Relaxed surfaces of HgSn13Se26 (P-1)

Miller indices refer to the conventional cell with roughly a = 13.9 Å, b = 13.9 Å, c = 9.3 Å, alpha = 58.9°, beta = 80.1°, gamma = 120.0°. A slab's termination, or an adsorbate's site, needn't be the most stable one. Unless it was free, the lattice is the bulk crystal's, which may come from another functional.

A (101) slab (2 Hg, 52 Se and 26 Sn atoms), relaxed in r2SCAN+rVV10:
80
Lattice="10.1702 0 0 2.966 13.5183 0 0 0 29.705" pbc="T T F"
Se 11.652 9.301 6.392
Se 4.568 12.105 7.351
Se 1.734 7.284 7.748
Se 3.035 1.878 7.773
Sn 12.365 11.199 7.879
Se 11.311 13.493 7.979
Se 5.048 5.388 8.37
Sn 0.551 0.987 8.476
Se 9.681 3.369 8.548
Sn 2.422 4.399 8.485
Se 6.165 8.978 8.934
Sn 3.912 7.693 9.166
Se 7.655 12.35 9.574
Sn 5.185 11.313 9.889
Se 6.251 2.284 10.15
Se 2.719 10.121 10.141
Sn 3.784 1.226 10.38
Se 1.24 0.192 10.84
Hg 10.28 4.619 10.776
Se 7.655 5.907 10.833
Sn 5.302 4.685 10.947
Se 2.829 3.631 11.139
Se 9.092 9.31 11.333
Se 4.083 7.086 11.702
Sn 6.623 8.256 11.695
Se 10.667 12.782 11.911
Sn 8.203 11.696 12.198
Se 5.666 10.654 12.453
Se 9.122 2.722 12.631
Sn 6.668 1.636 12.793
Se 4.2 0.556 12.981
Se 10.652 6.145 12.97
Sn 8.103 5.178 13.512
Se 5.65 4.053 13.568
Se 12.207 9.713 13.67
Sn 9.645 8.656 13.956
Se 7.083 7.567 14.256
Se 3.491 13.228 14.341
Sn 11.199 12.101 14.472
Se 8.7 11.073 14.773
Se 1.988 3.105 14.932
Sn 9.659 2.077 15.233
Se 7.197 0.949 15.364
Se 3.605 6.61 15.449
Sn 11.213 5.521 15.749
Se 8.651 4.465 16.035
Se 5.038 10.125 16.137
Sn 2.585 9 16.193
Se 3.522 0.103 16.724
Se 10.206 8.032 16.735
Sn 4.02 12.542 16.912
Se 11.736 11.456 17.074
Se 5.022 3.524 17.252
Sn 2.485 2.481 17.507
Se 10.192 1.396 17.794
Sn 4.065 5.921 18.01
Se 6.605 7.092 18.003
Se 1.596 4.867 18.372
Se 7.859 10.547 18.566
Sn 5.386 9.492 18.758
Se 6.483 0.467 18.865
Se 3.033 8.271 18.873
Hg 10.578 9.559 18.929
Sn 6.904 12.951 19.325
Se 7.969 4.056 19.564
Se 4.437 11.894 19.556
Sn 5.503 2.864 19.816
Se 3.033 1.827 20.131
Sn 6.776 6.484 20.539
Se 4.523 5.199 20.771
Sn 8.266 9.778 21.22
Se 11.177 10.808 21.157
Sn 10.137 13.19 21.229
Se 5.64 8.79 21.335
Se 9.548 0.685 21.726
Sn 8.493 2.979 21.826
Se 7.653 12.3 21.932
Se 8.954 6.894 21.957
Se 6.12 2.072 22.354
Se 9.207 4.877 23.313

A (2-10) slab (2 Hg, 52 Se and 26 Sn atoms), relaxed in r2SCAN+rVV10 with the first 30 atoms held:
80
Lattice="9.1493 0 0 1.9188 17.4076 0 0 0 28.9589" pbc="T T F"
Sn 4.729 4.603 12.085
Se 1.731 9.842 12.257
Se 7.075 9.176 12.533
Sn 4.284 14.488 12.686
Se 8.727 2.5 12.822
Hg 2.303 2.218 12.916
Se 5.027 1.935 13.01
Sn 2.24 7.354 13.146
Se 8.598 12.667 13.299
Se 4.793 12.001 13.575
Sn 10.944 17.24 13.747
Se 6.536 5.444 13.901
Se 2.72 4.84 14.05
Sn 9.006 10.119 14.198
Se 6.186 15.532 14.339
Se 2.406 14.77 14.637
Sn 6.869 2.884 14.833
Se 4.088 8.281 14.921
Se 9.437 7.575 15.058
Sn 6.74 13.02 15.212
Se 1.869 0.914 15.45
Se 7.209 0.298 15.692
Sn 4.598 5.761 15.792
Se 1.76 11.043 15.909
Se 7.093 10.463 16.102
Sn 4.317 15.828 16.297
Se 8.772 3.785 16.491
Se 4.956 3.204 16.684
Sn 2.118 8.487 16.801
Se 8.656 13.95 16.901
Se 5.383 12.178 6.984
Se 3.612 5.239 7.387
Se 3.225 15.258 7.923
Se 1.72 8.547 8.544
Sn 6.366 10.389 8.47
Se 7.066 8.004 8.632
Sn 4.488 3.337 8.825
Se 4.952 0.889 8.979
Se 8.849 1.135 9.089
Sn 4.263 13.235 9.164
Sn 2.47 6.335 9.538
Se 8.463 11.414 9.663
Se 6.571 4.208 10.126
Sn 2.115 16.204 10.062
Se 4.554 10.715 10.266
Sn 8.988 8.823 10.414
Se 2.564 3.716 10.502
Se 6.187 14.188 10.679
Sn 6.906 1.488 10.789
Se 2.347 13.57 11.031
Se 9.541 6.357 11.326
Se 4.279 7.121 11.261
Sn 6.669 11.694 11.716
Se 9.158 16.361 11.764
Se 3.938 16.972 11.773
Se 4.772 13.32 17.172
Sn 9.124 1.224 17.289
Se 2.561 5.937 17.613
Se 6.447 6.665 17.692
Sn 8.984 11.346 17.906
Se 6.298 16.841 17.866
Se 2.443 16.13 18.308
Se 4.144 9.391 18.36
Sn 6.9 4.122 18.555
Se 2.124 2.223 18.695
Sn 6.661 14.275 18.727
Se 9.515 8.568 18.909
Se 7.383 1.513 19.328
Sn 4.376 6.604 19.366
Sn 4.36 17.149 19.789
Se 7.106 12.048 20.115
Sn 2.396 9.433 20.224
Se 4.992 4.319 20.328
Se 8.825 4.939 20.337
Sn 0.333 2.549 20.527
Hg 4.656 12.125 20.686
Se 5.44 15.088 20.938
Se 2.232 11.749 21.189
Se 3.439 7.546 21.569
Se 1.316 0.753 21.997

A (3-10) slab (3 Hg, 78 Se and 39 Sn atoms), relaxed in r2SCAN+rVV10 with the first 54 atoms held:
120
Lattice="9.1493 0 0 -5.1198 28.0473 0 0 0 29.5311" pbc="T T F"
Se 1.76 14.699 11.936
Sn 2.365 0.371 12.173
Se -0.493 17.759 12.197
Se -2.056 14.182 12.263
Sn -0.124 3.297 12.539
Se -2.921 20.862 12.514
Se 4.847 17.219 12.581
Sn 6.869 6.521 12.858
Se 3.842 23.805 12.877
Se 2.448 20.195 12.987
Sn 4.598 9.544 13.095
Se 1.559 26.798 13.207
Se 0.037 23.226 13.305
Sn 2.118 12.433 13.417
Se 4.267 1.782 13.525
Se -2.246 26.219 13.636
Sn -0.153 15.456 13.655
Se 1.869 4.757 13.932
Se 0.487 1.115 13.998
Sn -2.309 18.68 13.973
Se -0.378 7.794 14.25
Se 7.209 4.218 14.315
Sn 4.35 21.606 14.339
Se 4.956 7.278 14.577
Se 6.428 10.849 14.567
Sn 1.967 24.543 14.693
Se 2.628 10.197 14.871
Se 3.995 13.747 14.886
Sn -0.299 27.602 14.978
Se 0.18 13.196 15.176
Se 1.689 16.816 15.195
Sn 2.399 2.541 15.354
Hg 4.413 16.565 15.354
Se -2.012 16.313 15.514
Se -0.502 19.934 15.533
Sn -0.024 5.528 15.73
Se 4.831 19.383 15.823
Se -2.951 22.933 15.838
Sn 6.859 8.587 16.016
Se 2.399 22.281 16.141
Se 3.87 25.852 16.132
Se 6.738 0.865 16.394
Sn 4.476 11.524 16.37
Se 0.055 25.335 16.459
Se 4.31 3.968 16.71
Sn 1.987 14.45 16.736
Se 2.928 0.325 16.777
Se 1.923 6.911 17.073
Sn -0.17 17.674 17.054
Se 0.53 3.301 17.184
Sn -2.441 20.697 17.292
Se -0.36 9.904 17.404
Se 7.267 6.332 17.502
Sn 4.229 23.586 17.614
Se -1.684 24.79 7.22
Se 1.321 0.026 7.43
Se 8.3 3.146 7.687
Se 6.628 6.422 7.82
Se 4.012 9.873 8.152
Se 1.265 12.295 8.567
Se -1.067 15.247 8.912
Sn 4.828 7.666 9.14
Sn -0.71 23.397 9.098
Sn -2.783 26.358 9.068
Sn 0.109 1.359 9.315
Se 5.629 18.215 9.255
Sn 7.085 4.495 9.509
Se 3.73 21.539 9.668
Se -0.054 21.123 9.871
Se 1.395 24.674 9.99
Sn 2.428 10.595 10.09
Se -0.866 27.66 10.313
Sn -0.05 13.46 10.484
Se 1.905 2.643 10.735
Sn -2.33 16.494 10.792
Se -2.511 24.193 10.753
Se -4.712 27.111 10.824
Se 7.243 2.044 11.022
Se -0.313 5.627 11.106
Sn 4.439 19.558 11.137
Hg 3.422 6.406 11.178
Se 6.387 8.659 11.293
Sn 1.913 22.325 11.385
Se 5.194 4.642 11.511
Se 4.142 11.824 11.668
Se 2.225 8.516 11.863
Se 0.277 11.186 11.933
Sn -0.366 25.476 11.904
Se 4.945 9.266 17.833
Se 6.355 12.889 17.762
Sn 1.946 26.634 18.001
Sn 4.765 1.657 18.102
Se 3.984 15.827 18.118
Se 2.526 12.204 18.194
Sn 2.333 4.652 18.531
Se 0.128 15.31 18.517
Se 1.771 18.885 18.493
Se -0.487 21.921 18.746
Se -2.099 18.385 18.78
Sn -0.02 7.593 18.888
Se -2.827 24.852 18.871
Se 4.794 21.329 19.102
Sn 6.787 10.566 19.207
Sn 4.374 13.471 19.576
Se 2.549 24.161 19.667
Sn 1.999 16.502 19.923
Se 0.096 27.843 19.967
Se 3.523 2.911 20.062
Sn -0.221 19.525 20.231
Se 1.029 5.818 20.443
Hg 2.768 0.038 20.513
Sn -2.438 22.512 20.47
Sn -4.563 25.34 20.702
Se -1.245 8.85 20.78
Se -4.785 27.817 21.038
Se 5.489 11.733 21.118
Se 3.192 14.792 21.46
Se 0.735 17.712 21.808
Se -1.456 20.767 22.101
Se -3.441 23.877 22.435

A (3-10) slab (5 Hg, 130 Se and 65 Sn atoms), relaxed in r2SCAN+rVV10 with the first 55 atoms held:
200
Lattice="9.1493 0 0 -5.1198 28.0473 0 0 0 37.9236" pbc="T T F"
Se 2.399 22.281 16.141
Se 3.87 25.852 16.132
Se 6.738 0.865 16.394
Sn 4.476 11.524 16.37
Se 0.055 25.335 16.459
Se 4.31 3.968 16.71
Sn 1.987 14.45 16.736
Se 2.928 0.325 16.777
Se 1.923 6.911 17.073
Sn -0.17 17.674 17.054
Se 0.53 3.301 17.184
Sn -2.441 20.697 17.292
Se -0.36 9.904 17.404
Se 7.267 6.332 17.502
Sn 4.229 23.586 17.614
Se 6.378 12.935 17.722
Se 4.985 9.325 17.832
Sn 1.958 26.609 17.851
Se 3.98 15.911 18.128
Sn 4.921 1.785 18.169
Se 2.598 12.268 18.195
Se 1.733 18.948 18.446
Sn 2.432 4.711 18.535
Se 0.17 15.371 18.511
Se -2.082 18.431 18.773
Se -0.611 22.002 18.764
Sn 0.049 7.648 18.89
Se 4.738 21.35 19.067
Se -3.043 24.9 19.082
Sn 6.932 10.708 19.175
Se 2.29 24.349 19.373
Se 3.8 27.97 19.392
Sn 4.509 13.694 19.551
Hg -2.625 27.718 19.551
Se 6.728 3.04 19.729
Se 0.099 27.466 19.71
Sn 2.087 16.681 19.927
Se 2.912 2.489 20.019
Se 4.28 6.039 20.035
Sn -0.179 19.74 20.212
Se 0.48 5.387 20.338
Se 1.952 8.958 20.328
Se -0.301 12.018 20.59
Sn -2.563 22.677 20.566
Se 7.285 8.441 20.655
Se -2.729 15.121 20.907
Sn 4.097 25.603 20.932
Se 5.038 11.478 20.973
Sn 7.061 0.78 21.25
Se 4.034 18.064 21.269
Se 2.64 14.454 21.38
Sn 4.79 3.803 21.488
Se 1.751 21.057 21.6
Se 0.229 17.485 21.698
Sn 2.31 6.692 21.81
Se -1.706 24.844 7.236
Se 1.301 0.024 7.457
Se 8.296 3.139 7.68
Se 6.531 6.373 7.813
Se 3.898 9.83 8.168
Se 1.261 12.344 8.583
Se -0.978 15.372 8.921
Sn 4.747 7.629 9.148
Sn -0.66 23.474 9.084
Sn -2.786 26.384 9.111
Se 5.779 18.369 9.237
Sn 0.112 1.376 9.331
Sn 7.058 4.46 9.499
Se 3.944 21.81 9.59
Se 0.088 21.192 9.749
Se 1.41 24.784 9.987
Sn 2.346 10.593 10.117
Se -0.875 27.682 10.368
Sn -0.019 13.545 10.494
Se 1.952 2.653 10.709
Sn -2.232 16.615 10.802
Se -2.464 24.191 10.782
Se -4.697 27.12 10.87
Sn 4.681 19.829 11.044
Se 7.299 2.075 11.059
Se -0.361 5.667 11.061
Hg 3.327 6.35 11.139
Se 6.256 8.582 11.313
Sn 2.011 22.409 11.26
Se 5.129 4.57 11.487
Se 4.07 11.751 11.72
Se 2.108 8.467 11.87
Se 0.209 11.222 11.921
Se 1.8 14.737 11.981
Sn -0.385 25.485 11.959
Sn 2.366 0.398 12.223
Se -2.079 14.268 12.226
Se -0.398 17.83 12.236
Sn -0.003 3.384 12.518
Se 4.926 17.372 12.543
Se -2.709 20.97 12.609
Se 2.589 20.182 12.721
Sn 6.761 6.386 12.814
Se 3.834 23.833 12.875
Sn 4.407 9.423 13.124
Se 0.149 23.173 13.233
Se 1.556 26.819 13.233
Sn 2.043 12.408 13.45
Se 4.29 1.764 13.546
Sn -0.175 15.467 13.678
Se -2.254 26.259 13.734
Se 1.9 4.778 13.881
Se 0.499 1.184 14.002
Sn -2.295 18.697 13.994
Se -0.491 7.752 14.206
Se 7.281 4.176 14.32
Sn 4.352 21.638 14.315
Se 6.328 10.767 14.511
Se 4.864 7.18 14.575
Sn 1.977 24.526 14.681
Se 3.959 13.729 14.875
Se 2.559 10.209 14.957
Sn -0.296 27.61 15.02
Se 0.132 13.218 15.191
Hg 4.393 16.529 15.17
Se 1.684 16.813 15.2
Sn 2.41 2.573 15.362
Se -2.025 16.348 15.512
Se -0.483 19.933 15.544
Sn 0 5.534 15.719
Se 4.834 19.396 15.779
Se -2.95 22.938 15.84
Sn 6.826 8.56 16.005
Se -0.712 24.061 21.949
Sn 0.036 9.707 22.036
Se -2.036 20.475 22.047
Sn -2.124 12.923 22.345
Se -3.094 27.022 22.33
Se 4.651 23.4 22.379
Se -0.208 2.056 22.651
Sn 4.546 15.868 22.712
Se 2.251 26.531 22.69
Se 5.13 1.53 22.956
Se 6.598 5.1 22.999
Sn 2.187 18.841 23.116
Se 2.792 4.436 23.245
Se 4.195 7.977 23.312
Sn -0.113 21.86 23.423
Se 0.362 7.441 23.557
Se 1.942 11.034 23.572
Sn -2.608 24.783 23.76
Se -1.796 10.573 23.906
Hg 4.652 10.848 23.922
Se -0.223 14.157 23.86
Se -2.668 17.177 24.126
Sn -4.987 27.825 24.103
Se 5.084 13.663 24.221
Sn 7.022 2.823 24.404
Se 4.164 20.118 24.439
Se 2.675 16.571 24.568
Sn 4.62 5.735 24.764
Se 1.627 23.424 24.775
Se 0.399 19.697 24.954
Sn 2.185 8.676 25.103
Se -0.742 26.262 25.059
Se -2.126 22.593 25.249
Se 2.039 1.178 25.426
Sn 0.109 11.92 25.391
Sn -2.106 14.987 25.594
Se -4.521 25.578 25.6
Se -0.291 4.153 25.845
Se 7.383 0.544 25.893
Sn 4.583 17.924 25.909
Se 5.043 3.462 26.196
Se 6.469 7.078 26.269
Sn 2.334 21.099 26.364
Sn -0.3 23.992 26.526
Se 2.63 6.414 26.553
Se 4.171 10.009 26.583
Se 0.316 9.566 26.862
Se 2.039 13.117 26.86
Sn -2.689 26.96 26.885
Se -1.824 12.681 27.106
Se -0.187 16.217 27.053
Se -2.519 19.179 27.22
Sn 0.077 1.832 27.273
Se 5.109 15.643 27.403
Sn 6.824 4.728 27.661
Se 2.839 18.537 27.916
Sn 4.453 7.604 28.028
Sn 2.179 10.712 28.313
Se 0.357 22.186 28.361
Se -1.465 25.284 28.465
Sn 0.059 13.793 28.561
Se 1.207 0.117 28.823
Sn -2.132 16.801 28.781
Sn 4.866 19.617 29.048
Hg -2.063 22.315 28.999
Se 7.975 3.023 29.199
Se 4.66 22.071 29.531
Se 5.455 5.812 29.569
Se 3.264 8.95 29.875
Se 0.941 11.965 30.171
Se -1.109 15.09 30.426
Se -3.18 18.114 30.755

A (101) slab (2 Hg, 52 Se and 26 Sn atoms), relaxed in r2SCAN+rVV10 with the first 37 atoms held:
80
Lattice="10.1702 0 0 2.966 13.5183 0 0 0 31.0498" pbc="T T F"
Se 7.693 5.854 12.165
Sn 5.258 4.726 12.281
Hg 10.343 4.726 12.281
Se 2.823 3.598 12.397
Se 9.187 9.3 12.677
Sn 6.679 8.256 12.95
Se 4.212 7.123 13.041
Se 10.694 12.809 13.265
Sn 8.214 11.712 13.478
Se 5.706 10.65 13.697
Se 9.147 2.735 13.997
Sn 6.658 1.658 14.14
Se 4.2 0.572 14.255
Se 10.668 6.231 14.548
Se 5.608 4.047 14.916
Sn 8.055 5.176 14.895
Se 12.19 9.715 14.972
Sn 9.653 8.706 15.248
Se 7.144 7.632 15.555
Se 3.507 13.232 15.677
Sn 11.206 12.116 15.81
Se 8.698 11.07 16.077
Se 1.991 3.108 16.317
Sn 9.652 2.062 16.585
Se 7.181 0.945 16.718
Se 3.544 6.546 16.84
Sn 11.206 5.471 17.146
Se 8.668 4.463 17.422
Sn 2.633 9.002 17.5
Se 5.08 10.131 17.479
Se 10.191 7.946 17.846
Se 3.522 0.088 18.139
Sn 4.03 12.52 18.254
Se 11.712 11.442 18.398
Se 4.982 3.528 18.698
Sn 2.475 2.466 18.917
Se 10.165 1.369 19.13
Se 1.62 5.209 7.068
Se 3.727 8.615 7.871
Se 10.362 9.725 7.901
Sn 11.589 7.5 8.041
Se 4.78 12.026 8.527
Sn 12.544 10.909 8.829
Se 3.147 1.825 8.952
Se 11.522 13.302 9.006
Sn 0.691 0.837 9.589
Sn 2.292 4.316 9.557
Se 4.85 5.373 9.643
Se 9.966 3.324 9.939
Se 6.375 8.908 10.344
Sn 3.966 7.775 10.461
Se 11.562 6.832 10.562
Se 7.749 12.365 10.85
Sn 5.284 11.29 11.1
Se 2.792 10.148 11.294
Se 6.297 2.334 11.497
Sn 3.821 1.244 11.622
Se 1.302 0.134 12.01
Se 6.505 7.126 19.159
Sn 4.051 5.883 19.439
Se 1.515 4.908 19.714
Se 7.874 10.597 19.868
Sn 5.461 9.499 20.08
Se 3.055 8.304 20.15
Hg 10.495 8.877 20.368
Se 6.431 0.463 20.535
Sn 6.885 13.039 20.777
Se 4.413 11.875 20.855
Se 7.973 4.007 21.116
Sn 5.611 2.904 21.394
Se 2.956 1.898 21.488
Sn 6.976 6.329 21.601
Se 4.531 5.355 22.059
Se 10.745 10.649 22.302
Se 9.157 7.434 22.449
Sn 8.228 9.943 22.41
Se 5.81 8.774 22.618
Sn 9.803 13.417 23.169
Se 7.332 12.244 23.37
Se 5.751 2.221 23.88

A (101) slab (3 Hg, 78 Se and 39 Sn atoms), relaxed in r2SCAN+rVV10 with the first 36 atoms held:
120
Lattice="10.1702 0 0 2.966 13.5183 0 0 0 38.8821" pbc="T T F"
Se 8.698 11.07 16.077
Se 1.991 3.108 16.317
Sn 9.652 2.062 16.585
Se 7.181 0.945 16.718
Se 3.544 6.546 16.84
Sn 11.206 5.471 17.146
Se 8.668 4.463 17.422
Sn 2.633 9.002 17.5
Se 5.08 10.131 17.479
Se 10.191 7.946 17.846
Se 3.522 0.088 18.139
Sn 4.03 12.52 18.254
Se 11.712 11.442 18.398
Se 4.982 3.528 18.698
Sn 2.475 2.466 18.917
Se 10.165 1.369 19.13
Sn 4.009 5.921 19.445
Se 6.476 7.055 19.353
Se 1.501 4.877 19.717
Se 7.865 10.58 19.997
Sn 5.43 9.452 20.113
Hg 10.515 9.452 20.113
Se 2.995 8.324 20.23
Se 6.394 0.508 20.51
Sn 6.852 12.982 20.782
Se 4.385 11.848 20.873
Se 7.9 4.016 21.097
Sn 5.42 2.92 21.31
Se 2.913 1.858 21.529
Se 9.319 7.461 21.829
Sn 6.831 6.384 21.972
Se 4.373 5.298 22.088
Se 10.84 10.957 22.38
Se 5.78 8.773 22.748
Sn 8.228 9.901 22.727
Se 9.397 0.922 22.805
Se 1.603 5.269 7.085
Se 3.69 8.645 7.935
Se 10.319 9.754 7.967
Sn 11.55 7.537 8.109
Se 4.771 12.038 8.569
Sn 12.521 10.927 8.869
Se 3.137 1.854 8.967
Se 11.515 13.331 9.003
Sn 0.688 0.838 9.597
Sn 2.297 4.359 9.556
Se 4.835 5.423 9.664
Se 9.95 3.345 9.861
Se 6.348 8.927 10.398
Sn 3.937 7.806 10.545
Se 11.538 6.828 10.615
Se 7.718 12.396 10.873
Sn 5.268 11.301 11.146
Se 2.76 10.187 11.344
Se 6.256 2.353 11.5
Sn 3.783 1.273 11.64
Se 1.275 0.173 12.034
Hg 10.245 4.55 12.24
Se 7.658 5.877 12.157
Sn 5.236 4.739 12.293
Se 2.789 3.658 12.377
Se 9.176 9.34 12.677
Sn 6.703 8.281 13.022
Se 4.225 7.151 13.122
Se 10.671 12.832 13.253
Sn 8.205 11.745 13.498
Se 5.696 10.678 13.743
Se 9.114 2.704 14.001
Sn 6.625 1.667 14.149
Se 4.17 0.601 14.271
Se 10.656 6.187 14.478
Se 5.594 4.058 14.922
Sn 8.055 5.179 14.899
Se 12.202 9.723 14.968
Sn 9.682 8.694 15.239
Se 7.162 7.642 15.591
Se 3.499 13.233 15.678
Sn 11.198 12.12 15.809
Sn 9.828 13.433 23.065
Se 7.312 12.358 23.374
Se 10.874 4.449 23.483
Sn 8.421 3.324 23.676
Se 5.903 2.275 23.907
Se 2.158 7.835 24.13
Sn 9.834 6.791 24.424
Se 7.357 5.676 24.548
Se 3.694 11.279 24.591
Sn 11.392 10.19 24.991
Se 2.26 1.362 25.166
Se 8.856 9.204 25.249
Sn 10.007 0.219 25.326
Se 10.438 12.661 25.749
Se 3.721 4.79 25.875
Sn 1.226 3.737 26.05
Se 8.935 2.579 26.232
Se 5.229 8.198 26.474
Sn 2.739 7.167 26.726
Se 10.379 6.097 26.944
Se 6.755 11.824 26.889
Sn 4.294 10.581 27.165
Se 11.94 9.602 27.533
Se 5.194 1.774 27.611
Sn 2.773 0.707 27.754
Se 3.338 13.011 27.923
Se 6.683 5.168 28.312
Hg 10.809 13.407 28.329
Sn 4.177 4.212 28.506
Se 1.705 3.049 28.608
Se 8.209 8.723 28.884
Sn 5.856 7.608 29.182
Se 3.207 6.575 29.272
Sn 7.192 11.043 29.352
Se 4.76 10.06 29.801
Se 8.01 1.802 30.13
Sn 5.493 1.129 30.17
Se 9.35 12.105 30.312
Se 6.04 13.498 30.316
Sn 7.06 4.603 30.959
Se 4.584 3.428 31.11
Se 6 6.938 31.664

A (3-11) slab (3 Hg, 78 Se and 39 Sn atoms), relaxed in r2SCAN+rVV10 with the first 46 atoms held:
120
Lattice="13.551 0 0 -8.574 18.1806 0 0 0 27.9823" pbc="T T F"
Se 2.058 16.355 11.511
Sn -1.727 4.134 11.587
Se -0.826 10.137 11.741
Se 2.635 12.61 11.754
Sn 12.202 0.352 11.948
Se -0.25 6.355 12.101
Se 3.051 8.798 12.119
Sn 4.178 14.787 12.258
Se 0.257 2.513 12.407
Sn 4.811 10.989 12.523
Se 3.388 5.015 12.579
Se 3.925 1.178 12.845
Se -7.871 16.959 12.769
Sn 5.068 7.139 13.028
Se 6.235 13.207 13.086
Se -4.165 15.656 13.127
Sn 5.435 3.381 13.334
Se 6.721 9.298 13.412
Hg 1.456 10.589 13.444
Se -3.81 11.879 13.476
Sn -2.524 17.797 13.554
Se 7.076 5.522 13.762
Se -3.324 7.971 13.802
Sn -2.157 14.038 13.861
Se 7.56 1.818 14.043
Se 10.782 4.218 14.12
Se -0.477 16.162 14.309
Sn -1.9 10.188 14.366
Se 11.228 0.483 14.482
Sn -1.267 6.391 14.63
Se -0.14 12.379 14.77
Se 3.161 14.823 14.788
Sn -0.717 2.645 14.94
Se 0.276 8.567 15.135
Se 3.737 11.04 15.147
Sn 4.638 17.044 15.301
Se 0.853 4.823 15.378
Se 4.132 7.289 15.534
Sn 5.207 13.236 15.63
Se 1.305 1.002 15.725
Se 4.584 3.468 15.882
Sn 5.776 9.428 15.958
Se -6.874 15.432 16.112
Se -3.412 17.904 16.125
Sn 6.154 5.646 16.319
Se 7.254 11.649 16.471
Se -4.709 11.164 6.525
Se 8.937 7.275 7.072
Se 9.448 3.469 7.384
Hg 6.48 5.023 7.656
Se 1.361 17.867 7.71
Sn -3.537 12.983 7.844
Se -2.545 15.263 7.778
Sn -3.436 9.377 8.039
Se 1.93 14.098 7.967
Se 2.35 10.325 8.327
Sn 10.479 5.616 8.404
Se -1.623 11.395 8.546
Sn 10.983 1.829 8.726
Se 2.787 6.542 8.725
Se -1.366 7.727 8.716
Se 3.2 2.774 9.043
Se -0.895 4.025 9.04
Sn 2.914 16.257 9.024
Sn 3.471 12.475 9.265
Se 13.137 0.264 9.399
Sn 3.899 8.697 9.618
Se 5.093 14.696 9.702
Se -5.29 17.194 9.725
Se 5.61 10.859 9.915
Sn 4.319 4.905 10.053
Se -4.863 13.265 10.084
Sn 4.663 1.119 10.357
Sn -3.34 15.602 10.381
Se 5.981 7.079 10.473
Se -4.394 9.532 10.472
Se 6.389 3.311 10.8
Se 9.658 5.715 10.889
Se -1.722 17.751 10.882
Sn -2.831 11.743 11.009
Se 10.142 1.982 11.205
Sn -2.316 7.901 11.279
Se -1.299 13.938 11.303
Sn 6.681 1.902 16.595
Se -2.966 14.056 16.629
Se 7.818 7.845 16.724
Sn -1.406 16.299 16.805
Se 8.301 4.082 16.982
Se -2.597 10.271 17.121
Se -2.146 6.473 17.203
Se 8.773 0.261 17.339
Se 11.879 2.723 17.506
Sn -0.875 12.346 17.46
Sn -0.454 8.676 17.636
Se 0.644 14.693 17.737
Se 3.669 17.163 17.833
Sn -0.002 4.905 17.868
Sn 0.445 1.158 18.199
Se 0.975 10.754 18.315
Se 4.202 13.315 18.265
Se 4.709 9.481 18.46
Sn 5.732 15.574 18.538
Se 5.309 5.767 18.873
Sn 6.265 11.631 18.888
Se 1.015 7.034 18.968
Se 5.819 2.119 19.191
Se 1.561 3.278 19.168
Sn 6.932 7.94 19.2
Hg -3.954 14.124 19.153
Se -2.552 16.617 19.37
Sn 7.544 4.217 19.488
Se -6.698 17.648 19.591
Sn 7.963 0.544 19.842
Sn -0.565 15.104 19.993
Se -6.316 13.891 20.077
Se -1.721 12.836 20.176
Se 7.831 10.139 20.297
Se 8.536 6.365 20.519
Se 9.169 2.611 20.77
Se 0.68 16.849 21.308
